Relaxed crystal structures

BaIrB (P4/nmm), relaxed in r2SCAN+rVV10:
{"group": "P4/nmm", "origin": 2, "cell": {"a": 3.926, "c": 9.728}, "sites": [["Ba", "2c", 0.25, 0.25, 0.2821], ["Ir", "2a", 0.75, 0.25, 0], ["B", "2c", 0.25, 0.25, 0.9149]]}

Mo2IrB2 (Immm), relaxed in r2SCAN+rVV10:
{"group": "Immm", "cell": {"a": 7.346, "b": 4.719, "c": 3.233}, "sites": [["Mo", "4f", 0.1949, 0.5, 0], ["Ir", "2a", 0, 0, 0], ["B", "4h", 0, 0.311, 0.5]]}

IrBeB (Pmn21), relaxed in r2SCAN:
{"group": "Pmn2_1", "cell": {"a": 3.331, "b": 4.128, "c": 4.353}, "sites": [["Ir", "2a", 0, 0.1373, 0.265], ["B", "2a", 0, 0.6687, 0.0209], ["Be", "2a", 0, 0.6203, 0.4979]]}

Ir2BeB2 (I4/mmm), relaxed in r2SCAN+rVV10:
{"group": "I4/mmm", "cell": {"a": 3.827, "c": 7.389}, "sites": [["Be", "2a", 0, 0, 0], ["Ir", "4d", 0, 0.5, 0.25], ["B", "4e", 0, 0, 0.3849]]}

Ir2BeB2 (I4/mmm), relaxed in r2SCAN+rVV10:
{"group": "I4/mmm", "cell": {"a": 2.868, "c": 12.024}, "sites": [["Be", "2a", 0, 0, 0], ["B", "4d", 0, 0.5, 0.25], ["Ir", "4e", 0, 0, 0.3833]]}

RuIrBeB2 (I4mm), relaxed in r2SCAN+rVV10:
{"group": "I4mm", "cell": {"a": 2.819, "c": 12.138}, "sites": [["Be", "2a", 0, 0, 0], ["B", "4b", 0, 0.5, 0.2496], ["Ir", "2a", 0, 0, 0.3874], ["Ru", "2a", 0, 0, 0.6163]]}

MoIrB2 (Imm2), relaxed in r2SCAN+rVV10:
{"group": "Imm2", "cell": {"a": 2.85, "b": 5.864, "c": 5.108}, "sites": [["Mo", "2a", 0, 0, 0], ["Ir", "2b", 0, 0.5, -0.0042], ["B", "4d", 0, 0.2448, 0.3267]]}

Mg2IrB2 (Immm), relaxed in r2SCAN:
{"group": "Immm", "cell": {"a": 7.968, "b": 4.852, "c": 3.118}, "sites": [["Mg", "4f", 0.2132, 0.5, 0], ["Ir", "2a", 0, 0, 0], ["B", "4h", 0, 0.3262, 0.5]]}

IrBeB (P4/nmm), relaxed in r2SCAN+rVV10:
{"group": "P4/nmm", "origin": 2, "cell": {"a": 2.825, "c": 7.174}, "sites": [["B", "2a", 0.75, 0.25, 0], ["Ir", "2c", 0.25, 0.25, 0.2296], ["Be", "2c", 0.25, 0.25, 0.5775]]}

MnIrB4 (Pmm2), relaxed in r2SCAN+rVV10:
{"group": "Pmm2", "cell": {"a": 4.597, "b": 2.84, "c": 3.942}, "sites": [["Ir", "1a", 0, 0, 0.155], ["Mn", "1d", 0.5, 0.5, 0.8547], ["B", "2e", 0.2073, 0, 0.6555], ["B", "2f", 0.3136, 0.5, 0.384]]}

TcIrB4 (Pmm2), relaxed in r2SCAN+rVV10:
{"group": "Pmm2", "cell": {"a": 4.669, "b": 2.9, "c": 4.06}, "sites": [["Ir", "1a", 0, 0, 0.155], ["Tc", "1d", 0.5, 0.5, 0.8531], ["B", "2e", 0.1986, 0, 0.6462], ["B", "2f", 0.3079, 0.5, 0.3787]]}

FeIrB4 (Pmm2), relaxed in r2SCAN:
{"group": "Pmm2", "cell": {"a": 4.579, "b": 2.858, "c": 3.918}, "sites": [["Ir", "1a", 0, 0, 0.155], ["Fe", "1d", 0.5, 0.5, 0.8418], ["B", "2e", 0.2113, 0, 0.6554], ["B", "2f", 0.3138, 0.5, 0.3731]]}

RuIrB4 (Pmm2), relaxed in r2SCAN:
{"group": "Pmm2", "cell": {"a": 4.61, "b": 2.977, "c": 4.031}, "sites": [["Ir", "1a", 0, 0, 0.155], ["Ru", "1d", 0.5, 0.5, 0.8391], ["B", "2e", 0.198, 0, 0.6417], ["B", "2f", 0.3046, 0.5, 0.3591]]}

ReIrB4 (Pmm2), relaxed in r2SCAN+rVV10:
{"group": "Pmm2", "cell": {"a": 4.649, "b": 2.942, "c": 4.061}, "sites": [["Ir", "1a", 0, 0, 0.155], ["Re", "1d", 0.5, 0.5, 0.8547], ["B", "2e", 0.199, 0, 0.6446], ["B", "2f", 0.3049, 0.5, 0.3788]]}

TcIrB4 (Pmma), relaxed in r2SCAN+rVV10:
{"group": "Pmma", "cell": {"a": 7.303, "b": 2.982, "c": 4.989}, "sites": [["Tc", "2e", 0.25, 0, 0.3304], ["Ir", "2f", 0.25, 0.5, 0.8333], ["B", "4i", 0.551, 0, 0.333], ["B", "4j", 0.5514, 0.5, 0.8291]]}

TcIrB4 (P21/m), relaxed in r2SCAN+rVV10:
{"group": "P2_1/m", "cell": {"a": 5.76, "b": 4.679, "c": 4.977, "beta": 125.07}, "sites": [["Tc", "2e", 0.2012, 0.25, 0.1503], ["Ir", "2e", 0.7121, 0.25, 0.1556], ["B", "4f", 0.444, 0.0573, 0.6335], ["B", "4f", 0.9391, 0.0566, 0.6388]]}
